Relaxed point defects in W5S12Li2 (P2)

Each is one defect in a periodic cell, named by the atoms that it adds and removes. Nearby atoms may have rearranged, and its site needn't be the most stable one. Unless it was free, the lattice is the bulk crystal's, which may come from another functional.

S in place of one Li atom (Li7S49W20, charge -1), loosely relaxed in r2SCAN+rVV10:
76
Lattice="12.5586 0 0.19 6.2793 -11.127 0.095 6.1946 0 -11.8357" pbc="T T T"
W 10.927 -8.357 -11.761
W 9.363 -5.575 -11.781
W 10.931 -2.797 -11.761
W 17.209 -8.36 -11.668
W 12.498 -0.014 -11.733
W 20.346 -8.36 -11.617
S 7.765 -0.95 -10.254
S 12.473 -9.286 -10.181
S 10.913 -6.506 -10.203
S 14.056 -6.506 -10.18
S 9.335 -3.724 -10.225
S 12.482 -3.731 -10.186
S 15.637 -3.72 -10.17
S 14.05 -0.957 -10.161
S 10.904 -0.947 -10.199
S 15.612 -9.288 -10.133
S 18.752 -9.293 -10.08
S 17.181 -6.504 -10.116
S 20.324 -6.512 -10.06
S 18.752 -3.725 -10.093
S 17.186 -0.948 -10.118
S 21.894 -9.292 -10.033
S 14.357 -4.187 -7.371
S 13.055 -5.797 -7.127
S 7.578 -4.932 -7.089
S 13.7 -10.22 -7.005
S 11.114 -2.617 -6.964
S 17.385 -8.106 -6.916
S 10.883 -7.923 -6.86
S 17.529 -2.434 -6.877
S 19.972 -10.657 -6.839
Li 6.294 -0.798 -5.864
W 12.401 -4.003 -5.836
W 6.289 -3.673 -5.836
Li 9.244 -9.382 -5.738
W 12.322 -9.076 -5.69
Li 18.774 -6.533 -5.723
Li 9.393 -3.792 -5.706
W 18.637 -9.388 -5.643
Li 15.422 -9.164 -5.581
Li 12.472 -1.149 -5.585
Li 15.729 -3.655 -5.472
S 7.362 -8.146 -4.554
S 11.027 -5.148 -4.57
S 7.588 -2.409 -4.597
S 11.114 -10.491 -4.494
S 17.296 -10.613 -4.418
S 13.589 -7.906 -4.364
S 17.57 -4.935 -4.379
S 13.683 -2.83 -4.4
S 6.322 -9.292 -1.462
S 4.755 -6.514 -1.484
S 7.899 -6.508 -1.452
S 3.19 -3.729 -1.511
S 6.327 -3.727 -1.467
S 4.76 -0.951 -1.48
S 1.62 -0.943 -1.538
S 9.466 -9.291 -1.419
S 12.606 -9.297 -1.362
S 11.048 -6.519 -1.396
S 9.47 -3.722 -1.441
S 12.612 -3.739 -1.377
S 7.897 -0.938 -1.439
S 11.041 -0.94 -1.396
S 15.741 -9.285 -1.321
S 14.183 -6.508 -1.336
W 1.595 -2.796 0.019
W 0.027 -0.01 0
W 3.165 -0.013 0.049
W 7.873 -8.359 0.113
W 6.306 -5.576 0.088
W 9.453 -5.572 0.121
W 7.879 -2.797 0.108
W 11.023 -2.792 0.144
W 9.446 -0.01 0.141
W 12.586 -5.577 0.191

S in place of one Li atom (Li7S49W20, charge -3), relaxed in r2SCAN+rVV10:
76
Lattice="12.5586 0 0.19 6.2793 -11.127 0.095 6.1946 0 -11.8357" pbc="T T T"
W 10.909 -8.357 -11.753
W 9.348 -5.574 -11.773
W 7.774 -2.796 -11.807
W 10.92 -2.794 -11.754
W 6.206 -0.009 -11.825
W 9.345 -0.012 -11.78
W 14.05 -8.356 -11.706
W 17.194 -8.36 -11.66
W 12.487 -5.576 -11.73
W 15.626 -5.573 -11.69
W 14.06 -2.797 -11.712
W 12.484 -0.008 -11.736
W 20.331 -8.357 -11.617
W 18.763 -5.575 -11.636
S 12.452 -9.286 -10.166
S 10.895 -6.509 -10.189
S 9.325 -3.723 -10.216
S 12.47 -3.728 -10.169
S 7.75 -0.947 -10.243
S 10.894 -0.944 -10.194
S 14.033 -0.949 -10.157
S 15.599 -9.289 -10.122
S 18.74 -9.292 -10.078
S 14.034 -6.506 -10.146
S 17.166 -6.506 -10.101
S 20.309 -6.513 -10.052
S 15.614 -3.72 -10.14
S 18.736 -3.725 -10.08
S 17.166 -0.944 -10.111
S 21.872 -9.295 -10.038
S 10.574 -8.472 -7.347
S 14.423 -4.498 -7.324
S 7.603 -4.856 -7.073
S 5.095 -2.219 -7.068
S 13.755 -10.045 -7.015
S 11.257 -2.873 -7.018
S 17.444 -8.079 -6.913
S 12.465 -6.465 -6.876
S 19.948 -10.718 -6.835
W 12.368 -8.664 -5.896
W 12.618 -4.267 -5.887
W 6.363 -3.52 -5.844
Li 9.287 -9.511 -5.733
Li 18.792 -6.469 -5.661
Li 15.719 -3.468 -5.696
Li 6.296 -0.49 -5.728
W 18.644 -9.418 -5.648
Li 15.414 -9.09 -5.584
Li 9.576 -3.854 -5.642
Li 12.431 -1.316 -5.627
S 7.7 -2.284 -4.618
S 17.267 -10.65 -4.464
S 7.374 -8.187 -4.548
S 11.217 -10.033 -4.446
S 13.821 -7.761 -4.415
S 11.152 -5.142 -4.4
S 17.598 -4.751 -4.399
S 13.786 -2.91 -4.442
S 6.307 -9.291 -1.451
S 4.742 -6.51 -1.477
S 3.175 -3.728 -1.503
S 6.317 -3.727 -1.455
S 1.603 -0.945 -1.53
S 4.743 -0.947 -1.483
S 9.447 -9.288 -1.407
S 12.593 -9.286 -1.37
S 7.883 -6.507 -1.434
S 11.026 -6.517 -1.381
S 9.453 -3.728 -1.424
S 12.594 -3.736 -1.371
S 7.882 -0.942 -1.435
S 11.028 -0.945 -1.388
S 15.728 -9.283 -1.324
S 14.165 -6.502 -1.331
W 9.43 -0.008 0.14
W 11.004 -2.796 0.158

S in place of one W atom (Li8S49W19, charge +2), relaxed in r2SCAN+rVV10:
76
Lattice="12.5586 0 0.19 6.2793 -11.127 0.095 6.1946 0 -11.8357" pbc="T T T"
W 9.344 -0.039 -11.772
S 14.009 -9.107 -11.653
W 15.574 -5.44 -11.662
W 17.251 -8.393 -11.648
W 18.742 -5.564 -11.644
S 10.941 -6.51 -10.29
S 12.329 -9.32 -10.16
S 14.058 -6.361 -10.218
S 9.309 -3.734 -10.237
S 12.443 -3.682 -10.192
S 7.73 -0.973 -10.238
S 10.881 -0.945 -10.197
S 14.013 -0.924 -10.156
S 15.68 -9.305 -10.086
S 18.769 -9.295 -10.061
S 17.128 -6.5 -10.122
S 20.313 -6.488 -10.073
S 18.722 -3.726 -10.087
S 15.593 -3.62 -10.128
S 17.138 -0.951 -10.114
S 21.841 -9.293 -10.031
S 7.544 -4.903 -7.185
S 13.868 -4.824 -7.153
S 11.231 -8.14 -7.142
S 17.543 -8.144 -7.018
S 11.23 -2.359 -6.976
S 13.864 -10.582 -6.901
S 17.533 -2.377 -6.913
S 20.124 -10.638 -6.729
Li 12.545 -6.473 -6.069
W 6.251 -3.691 -5.89
Li 9.395 -3.735 -5.866
Li 9.395 -9.272 -5.782
W 12.54 -9.253 -5.767
Li 18.744 -6.477 -5.825
W 12.533 -3.695 -5.817
Li 15.676 -3.67 -5.762
Li 15.673 -9.244 -5.691
Li 6.211 -0.911 -5.672
W 18.827 -9.262 -5.624
Li 12.419 -0.923 -5.463
S 7.558 -7.917 -4.663
S 11.226 -5.037 -4.674
S 13.818 -7.899 -4.609
S 7.568 -2.525 -4.575
S 17.469 -4.954 -4.501
S 11.223 -10.393 -4.421
S 13.814 -2.556 -4.443
S 17.479 -10.345 -4.254
S 6.221 -9.311 -1.471
S 4.753 -6.522 -1.513
S 7.834 -6.296 -1.498
S 3.154 -3.715 -1.535
S 6.271 -3.606 -1.51
S 1.593 -0.95 -1.547
S 4.721 -0.927 -1.491
S 7.86 -0.908 -1.462
S 9.512 -9.253 -1.392
S 12.603 -9.282 -1.378
S 15.676 -9.294 -1.356
S 14.139 -6.49 -1.359
S 9.434 -3.666 -1.45
S 12.577 -3.738 -1.385
S 10.998 -0.952 -1.41
S 10.956 -6.515 -1.345
W 6.319 -5.438 -0.001
W 4.69 -2.768 0.063
W 7.836 -2.739 0.1
W 9.407 -0.001 0.13
W 12.557 -11.123 0.189
W 17.185 -8.396 0.233
W 14.131 -8.341 0.21
W 15.707 -5.562 0.209
W 10.994 -2.778 0.151
W 14.12 -2.804 0.204
W 12.524 -0.06 0.185

S in place of one W atom (Li8S49W19, charge -2), relaxed in r2SCAN+rVV10:
76
Lattice="12.5586 0 0.19 6.2793 -11.127 0.095 6.1946 0 -11.8357" pbc="T T T"
W 13.985 -8.331 -11.668
W 12.411 -5.549 -11.69
W 10.843 -2.758 -11.714
W 13.982 -2.765 -11.671
W 15.544 -11.115 -11.639
W 18.689 -11.11 -11.606
W 21.83 -11.105 -11.55
W 17.124 -8.331 -11.619
W 20.263 -8.329 -11.578
W 15.552 -5.544 -11.643
W 18.693 -5.545 -11.595
W 21.831 -5.544 -11.552
W 17.121 -2.764 -11.619
W 20.26 -2.75 -11.572
W 24.977 -11.112 -11.513
W 23.402 -8.327 -11.522
S 10.814 -6.474 -10.154
S 9.25 -3.689 -10.175
S 7.676 -0.909 -10.197
S 10.812 -0.91 -10.152
S 12.392 -9.267 -10.132
S 15.529 -9.267 -10.075
S 13.958 -6.486 -10.111
S 17.096 -6.477 -10.06
S 12.39 -3.701 -10.136
S 15.528 -3.694 -10.082
S 13.954 -0.919 -10.113
S 17.099 -0.911 -10.064
S 18.672 -9.268 -10.042
S 21.809 -9.257 -9.99
S 20.239 -6.482 -10.016
S 18.667 -3.692 -10.034
S 8.737 -0.687 -7.278
S 7.551 -4.724 -7.052
S 11.647 -2.323 -7.112
S 17.63 -8.088 -6.971
S 11.116 -7.972 -7.039
S 13.899 -5.08 -6.952
S 20.336 -10.462 -6.87
S 17.385 -2.357 -6.828
S 12.426 -9.385 -6.302
Li 9.211 -2.738 -6.275
Li 15.795 -9.909 -6.192
Li 6.683 -0.771 -6.198
Li 9.484 -9.183 -5.75
Li 18.863 -6.428 -5.758
W 12.611 -3.747 -5.775
W 6.132 -3.614 -5.784
W 18.94 -9.261 -5.668
Li 12.461 -6.619 -5.678
Li 15.659 -3.794 -5.73
Li 12.918 -0.945 -5.636
S 13.983 -8.408 -5.404
S 11.398 -10.382 -4.845
S 11.062 -4.88 -4.712
S 7.588 -7.938 -4.583
S 17.402 -5.015 -4.475
S 17.684 -10.564 -4.443
S 13.93 -2.656 -4.371
S 7.282 -2.392 -4.404
S 3.099 -3.69 -1.46
S 1.534 -0.911 -1.498
S 6.243 -9.258 -1.416
S 9.382 -9.263 -1.368
S 4.672 -6.483 -1.436
S 7.812 -6.478 -1.388
S 6.237 -3.702 -1.413
S 9.38 -3.697 -1.371
S 4.665 -0.915 -1.447
S 7.813 -0.912 -1.391
S 12.52 -9.259 -1.326
S 15.663 -9.259 -1.277
S 10.951 -6.481 -1.341
S 14.089 -6.476 -1.302
S 12.52 -3.697 -1.317
S 10.948 -0.919 -1.344

S in place of one W atom (Li8S49W19, charge +1, atomic moments summing to 0.9 μB), loosely relaxed in r2SCAN+rVV10:
76
Lattice="12.5586 0 0.19 6.2793 -11.127 0.095 6.1946 0 -11.8357" pbc="T T T"
W 9.36 -0.039 -11.78
S 14.027 -9.112 -11.676
W 17.248 -8.372 -11.659
S 10.916 -6.495 -10.25
S 12.345 -9.312 -10.164
S 14.026 -6.394 -10.223
S 9.306 -3.724 -10.233
S 12.438 -3.67 -10.191
S 7.732 -0.963 -10.244
S 10.885 -0.945 -10.196
S 14.012 -0.924 -10.155
S 15.685 -9.302 -10.1
S 18.759 -9.293 -10.071
S 17.12 -6.492 -10.138
S 20.298 -6.493 -10.072
S 15.587 -3.651 -10.138
S 18.72 -3.723 -10.09
S 17.135 -0.946 -10.106
S 21.838 -9.289 -10.025
S 7.553 -4.888 -7.19
S 13.865 -4.805 -7.159
S 11.224 -8.145 -7.147
S 17.537 -8.144 -7.031
S 11.228 -2.35 -6.955
S 13.859 -10.587 -6.898
S 17.536 -2.365 -6.897
S 20.122 -10.64 -6.731
Li 12.548 -6.471 -6.104
Li 18.754 -6.476 -5.858
W 6.253 -3.691 -5.888
Li 9.399 -3.734 -5.854
Li 9.388 -9.27 -5.786
W 12.534 -9.251 -5.771
W 12.534 -3.694 -5.811
Li 15.677 -3.672 -5.764
Li 15.669 -9.242 -5.704
W 18.819 -9.261 -5.635
Li 6.22 -0.911 -5.648
Li 12.432 -0.922 -5.447
S 7.55 -7.913 -4.678
S 11.229 -5.052 -4.685
S 13.815 -7.889 -4.626
S 7.566 -2.536 -4.56
S 17.47 -4.971 -4.52
S 11.218 -10.386 -4.423
S 13.82 -2.565 -4.434
S 17.469 -10.343 -4.271
S 6.223 -9.295 -1.459
S 4.754 -6.509 -1.486
S 7.862 -6.32 -1.497
S 3.155 -3.718 -1.526
S 6.28 -3.643 -1.49
S 1.59 -0.945 -1.542
S 4.73 -0.938 -1.496
S 7.864 -0.909 -1.458
S 9.518 -9.276 -1.403
S 12.604 -9.284 -1.378
S 10.974 -6.508 -1.372
S 14.144 -6.492 -1.351
S 9.441 -3.651 -1.444
S 12.574 -3.728 -1.379
S 10.994 -0.945 -1.406
S 15.687 -9.284 -1.34
W 6.314 -5.476 0.053
W 9.374 -5.472 0.128
W 4.693 -2.766 0.065
W 7.839 -2.742 0.103
W 12.556 -11.126 0.187
W 15.686 -11.124 0.232
W 14.126 -8.345 0.213
W 12.543 -5.563 0.186
W 15.703 -5.563 0.225
W 10.99 -2.77 0.157
W 14.12 -2.8 0.207
W 12.515 -0.049 0.189
W 17.194 -8.373 0.256

S in place of one W atom (Li8S49W19, charge -1, atomic moments summing to 0.7 μB), loosely relaxed in r2SCAN+rVV10:
76
Lattice="12.5586 0 0.19 6.2793 -11.127 0.095 6.1946 0 -11.8357" pbc="T T T"
W 12.498 -11.069 -11.667
W 10.926 -8.292 -11.684
W 14.066 -8.293 -11.651
W 9.359 -5.508 -11.722
W 12.498 -5.51 -11.681
W 7.791 -2.726 -11.739
W 10.934 -2.726 -11.703
W 14.072 -2.729 -11.663
W 15.646 -11.069 -11.633
W 18.781 -11.073 -11.598
W 17.207 -8.291 -11.606
W 20.347 -8.293 -11.566
W 15.637 -5.507 -11.629
W 18.778 -5.508 -11.577
W 17.21 -2.728 -11.598
W 21.918 -11.072 -11.536
S 9.343 -3.657 -10.157
S 7.779 -0.867 -10.199
S 12.476 -9.222 -10.098
S 15.616 -9.224 -10.067
S 10.903 -6.434 -10.136
S 14.041 -6.444 -10.097
S 12.483 -3.665 -10.126
S 15.61 -3.659 -10.069
S 10.918 -0.875 -10.148
S 14.042 -0.885 -10.107
S 18.755 -9.228 -10.034
S 21.885 -9.226 -9.972
S 17.181 -6.439 -10.045
S 20.323 -6.45 -10.001
S 18.754 -3.66 -10.012
S 17.181 -0.876 -10.038
S 8.305 -0.712 -7.575
S 17.404 -8.014 -6.968
S 7.545 -4.864 -7
S 11.443 -2.686 -7.023
S 20.033 -10.454 -6.945
S 10.902 -7.916 -6.942
S 17.318 -2.599 -6.921
S 14.057 -5.122 -6.818
Li 15.553 -9.829 -6.577
Li 9.006 -2.801 -6.645
Li 6.205 -0.789 -6.395
S 12.07 -9.46 -6.291
Li 9.17 -9.172 -5.769
W 6.17 -3.639 -5.788
Li 12.635 -1.028 -5.796
W 18.62 -9.325 -5.699
Li 12.588 -6.745 -5.749
Li 18.739 -6.48 -5.665
W 12.678 -3.876 -5.644
Li 15.693 -3.791 -5.524
S 13.744 -8.722 -5.362
S 11.014 -10.483 -4.883
S 17.282 -10.694 -4.641
S 7.351 -2.209 -4.642
S 7.26 -8.121 -4.493
S 11.409 -5.114 -4.401
S 13.896 -2.516 -4.399
S 17.533 -4.921 -4.272
S 1.617 -0.874 -1.464
S 6.318 -9.23 -1.387
S 9.464 -9.22 -1.357
S 4.753 -6.453 -1.413
S 7.898 -6.444 -1.378
S 3.184 -3.657 -1.444
S 6.329 -3.661 -1.407
S 9.473 -3.659 -1.359
S 4.758 -0.88 -1.439
S 7.905 -0.878 -1.387
S 12.604 -9.219 -1.321
S 15.752 -9.222 -1.26
S 11.036 -6.445 -1.317
S 14.174 -6.44 -1.288
S 12.609 -3.658 -1.295
S 11.044 -0.879 -1.323

One interstitial Li atom (Li17S96W40, charge +1), relaxed in r2SCAN+rVV10:
153
Lattice="0.0848 11.127 11.9307 -0.0848 11.127 -11.9307 -12.5586 11.127 -0.19" pbc="T T T"
S -4.822 15.751 -10.455
S -9.518 18.534 -10.511
S -11.093 21.313 -10.54
S -3.246 12.972 -10.428
S -11.207 23.128 -7.576
S -7.557 19.801 -7.37
S -1.344 8.585 -7.342
S -4.885 11.843 -7.345
S -7.49 14.334 -7.268
S -11.217 17.316 -7.32
S -4.974 17.285 -7.205
S -1.173 14.617 -6.948
Li -12.551 21.412 -6.589
W -12.565 18.615 -6.176
Li -6.238 21.376 -6.176
Li -9.295 24.113 -6.17
W -12.458 24.218 -6.151
W -6.209 13.031 -6.056
Li -3.085 13.117 -6.063
Li -9.437 18.647 -6.106
W -6.295 18.596 -6.038
Li -3.197 18.569 -5.958
Li -6.281 15.813 -5.813
Li -12.528 26.942 -5.264
S -11.309 20.005 -5.034
S -7.536 11.747 -4.874
S -1.261 11.737 -4.919
S -7.514 22.9 -4.864
S -7.645 17.438 -4.753
S -4.999 19.872 -4.807
S -4.915 14.208 -4.725
S -11.093 25.14 -4.707
S -1.283 6.302 -4.65
S -1.372 17.622 -4.438
S -12.533 12.959 -1.759
S -6.253 7.411 -1.66
S -7.822 10.186 -1.681
S -9.39 12.969 -1.71
S -6.251 12.972 -1.657
S -10.955 15.753 -1.727
S -7.818 15.753 -1.677
S -12.528 18.538 -1.75
S -9.388 18.539 -1.703
S -10.96 21.317 -1.723
S -7.822 21.312 -1.676
S -12.535 24.092 -1.744
S -9.392 24.097 -1.705
S -6.252 24.097 -1.662
S -10.964 26.885 -1.723
S -7.826 26.877 -1.683
S -12.526 29.666 -1.737
S -1.549 4.62 -1.59
S -3.116 7.415 -1.615
S -4.682 10.195 -1.632
S -1.544 10.186 -1.58
S -3.112 12.972 -1.607
S -1.543 15.746 -1.574
S -4.681 15.759 -1.625
S -6.249 18.538 -1.649
S -3.117 18.54 -1.598
S -4.684 21.316 -1.629
S -1.543 21.309 -1.585
W -10.989 13.893 -0.175
W -12.556 16.682 -0.208
W -10.978 19.466 -0.166
W -12.556 22.247 -0.187
W -10.985 25.029 -0.168
W -12.555 27.814 -0.185
W -10.982 30.595 -0.16
W -12.557 33.374 -0.192
W -3.146 5.568 -0.058
W -7.845 8.341 -0.121
W -4.709 8.343 -0.076
W -9.415 11.123 -0.147
W -6.278 11.125 -0.099
W -7.845 13.906 -0.122
W -4.706 13.905 -0.072
W -9.41 16.694 -0.143
W -6.274 16.69 -0.092
W -7.844 19.469 -0.113
W -4.707 19.47 -0.064
W -3.138 22.25 -0.052
W -9.414 22.252 -0.141
W -6.276 22.253 -0.097
W -7.844 25.033 -0.125
W -4.706 25.033 -0.083
W -9.415 27.816 -0.145
W -1.567 2.766 -0.037
W -1.571 8.339 -0.023
W -3.139 11.125 -0.046
W -1.567 13.902 -0.019
W -3.137 16.689 -0.042
W -1.566 19.468 -0.018
S -7.87 10.192 1.435
S -9.435 12.971 1.409
S -11.003 15.738 1.381
S -7.867 15.755 1.439
S -9.434 18.536 1.425
S -11.007 21.311 1.391
S -7.868 21.324 1.441
S -9.433 24.104 1.413
S -11.007 26.875 1.391
S -7.869 26.882 1.434
S -0.027 1.841 1.55
S -1.608 4.618 1.513
S -6.3 7.405 1.458
S -3.168 7.409 1.51
S -0.016 7.399 1.547
S -4.735 10.186 1.484
S -1.594 10.191 1.536
S -6.301 12.97 1.461
S -3.161 12.973 1.516
S -4.731 15.748 1.49
S -1.591 15.754 1.539
S -6.299 18.534 1.47
S -3.159 18.537 1.52
S -4.731 21.317 1.487
S -1.594 21.321 1.533
S -6.298 24.103 1.457
S -0.019 12.97 1.56
S -0.017 18.532 1.564
Li -0.088 5.354 3.397
S -11.028 23.048 4.385
S -1.195 8.359 4.533
S -4.796 11.804 4.576
S -7.4 14.287 4.597
S -4.868 17.335 4.646
S -7.477 19.817 4.603
S -1.114 14.356 4.758
S -11.071 17.12 5.005
Li -12.481 21.349 5.155
W -12.4 24.123 5.726
W -6.105 13.026 5.845
Li -2.967 13.024 5.85
Li -6.105 21.373 5.778
Li -9.255 24.168 5.822
Li -6.157 15.807 5.946
Li -3.051 18.547 5.934
W -12.481 18.588 5.89
W -6.177 18.59 5.88
Li -9.283 18.68 5.947
Li -12.39 26.933 5.996
S -1.178 11.597 6.949
S -11.255 20.077 6.897
S -4.808 14.24 7.132
S -4.874 19.838 7.127
S -11.15 25.243 7.14
S -7.489 17.372 7.153
S -9.31 18.538 10.226
S -10.877 21.313 10.206
S -3.031 12.965 10.309
S -4.602 15.758 10.29
W -6.194 16.688 11.826

One Li vacancy (Li15S96W40, charge -1), relaxed in r2SCAN+rVV10:
151
Lattice="0.0848 11.127 11.9307 -0.0848 11.127 -11.9307 -12.5586 11.127 -0.19" pbc="T T T"
S -4.808 15.746 -10.462
S -9.525 18.54 -10.502
S -11.1 21.32 -10.543
S -3.241 12.975 -10.437
S -11.28 17.374 -7.38
S -11.276 23.115 -7.387
S -4.995 11.797 -7.295
S -7.673 14.212 -7.319
S -5.06 17.288 -7.298
S -7.612 19.834 -7.319
S -1.329 8.755 -7.225
S -1.348 14.467 -7.213
W -12.598 18.636 -6.154
Li -12.596 21.552 -6.155
W -6.345 13 -6.054
Li -3.102 13.149 -6.057
Li -6.413 15.779 -6.057
Li -9.472 18.62 -6.112
W -6.345 18.558 -6.058
W -12.594 24.398 -6.147
Li -6.32 21.342 -6
Li -9.531 24.271 -6.048
Li -3.105 18.401 -5.947
S -11.307 19.882 -4.894
S -11.279 25.583 -4.883
S -7.643 11.724 -4.825
S -5.095 14.272 -4.78
S -7.704 17.346 -4.826
S -5.029 19.762 -4.782
S -7.636 22.925 -4.811
S -1.358 6.252 -4.734
S -1.357 11.982 -4.725
S -1.383 17.107 -4.719
S -12.536 12.958 -1.773
S -10.96 15.751 -1.759
S -12.535 18.539 -1.773
S -6.262 7.403 -1.658
S -7.824 10.177 -1.68
S -9.391 12.963 -1.724
S -6.248 12.965 -1.658
S -7.816 15.744 -1.692
S -9.393 18.539 -1.722
S -6.251 18.529 -1.658
S -10.966 21.326 -1.728
S -7.828 21.313 -1.68
S -12.534 24.104 -1.735
S -9.403 24.103 -1.694
S -6.265 24.094 -1.658
S -10.97 26.88 -1.7
S -7.837 26.873 -1.668
S -12.537 29.647 -1.735
S -1.55 4.617 -1.616
S -3.12 7.412 -1.628
S -4.683 10.192 -1.633
S -1.545 10.193 -1.587
S -3.111 12.975 -1.598
S -1.542 15.744 -1.557
S -4.675 15.751 -1.623
S -3.113 18.526 -1.6
S -4.688 21.311 -1.634
S -1.547 21.298 -1.585
W -9.421 11.12 -0.154
W -10.99 13.9 -0.197
W -9.42 16.683 -0.169
W -10.989 19.463 -0.184
W -10.991 30.591 -0.16
W -1.57 2.774 -0.053
W -3.139 5.557 -0.075
W -7.85 8.336 -0.117
W -4.71 8.336 -0.082
W -6.28 11.118 -0.1
W -7.849 13.899 -0.133
W -4.71 13.899 -0.067
W -6.28 16.681 -0.1
W -7.85 19.463 -0.127
W -4.71 19.463 -0.072
W -9.419 22.249 -0.142
W -6.28 22.247 -0.099
W -3.14 22.248 -0.058
W -10.99 25.028 -0.148
W -7.85 25.027 -0.112
W -4.71 25.027 -0.087
W -9.421 27.812 -0.125
W -6.28 27.81 -0.1
W 0 5.555 -0.035
W -1.569 8.337 -0.04
W -3.139 11.12 -0.046
W -0.001 11.12 0.002
W -1.569 13.9 -0.004
W -3.139 16.684 -0.032
W -0.001 16.683 0.025
W -1.57 19.463 -0.016
S -7.877 10.192 1.434
S -9.449 12.975 1.398
S -11.018 15.745 1.357
S -7.884 15.751 1.423
S -9.447 18.525 1.4
S -11.013 21.299 1.384
S -7.873 21.311 1.435
S -9.437 24.091 1.429
S -11.011 26.872 1.415
S -7.865 26.879 1.447
S -0.025 1.85 1.534
S -1.59 4.625 1.5
S -6.298 7.403 1.459
S -3.158 7.398 1.494
S -0.023 7.392 1.534
S -4.735 10.177 1.481
S -1.594 10.177 1.532
S -6.312 12.965 1.458
S -3.168 12.963 1.523
S -4.743 15.745 1.492
S -6.308 18.529 1.458
S -3.166 18.538 1.522
S -4.732 21.313 1.48
S -1.594 21.326 1.528
S -6.295 24.094 1.459
S -0.024 12.958 1.573
S -1.599 15.75 1.558
S -0.025 18.538 1.573
S -11.19 22.809 4.546
S -4.909 11.723 4.644
S -7.46 14.271 4.604
S -11.173 17.102 4.553
S -4.849 17.345 4.643
S -7.525 19.762 4.601
S -1.248 8.45 4.711
S -1.242 14.188 4.712
W -12.514 18.292 5.786
Li -9.448 18.403 5.77
Li -12.509 21.138 5.778
Li -6.234 21.342 5.818
W -12.51 24.054 5.777
Li -9.386 24.052 5.832
Li -12.513 26.908 5.782
Li -3.079 12.925 5.915
W -6.206 13 5.874
Li -6.138 15.778 5.877
W -6.208 18.558 5.875
Li -3.081 18.623 5.925
S -11.219 19.578 7.047
S -11.222 25.313 7.036
S -4.877 14.211 7.138
S -7.49 17.289 7.118
S -4.942 19.833 7.136
S -1.27 11.681 7.199
S -9.317 18.526 10.237
S -10.881 21.304 10.199
S -3.039 12.963 10.302
S -4.611 15.752 10.284
W 0.085 11.12 11.918
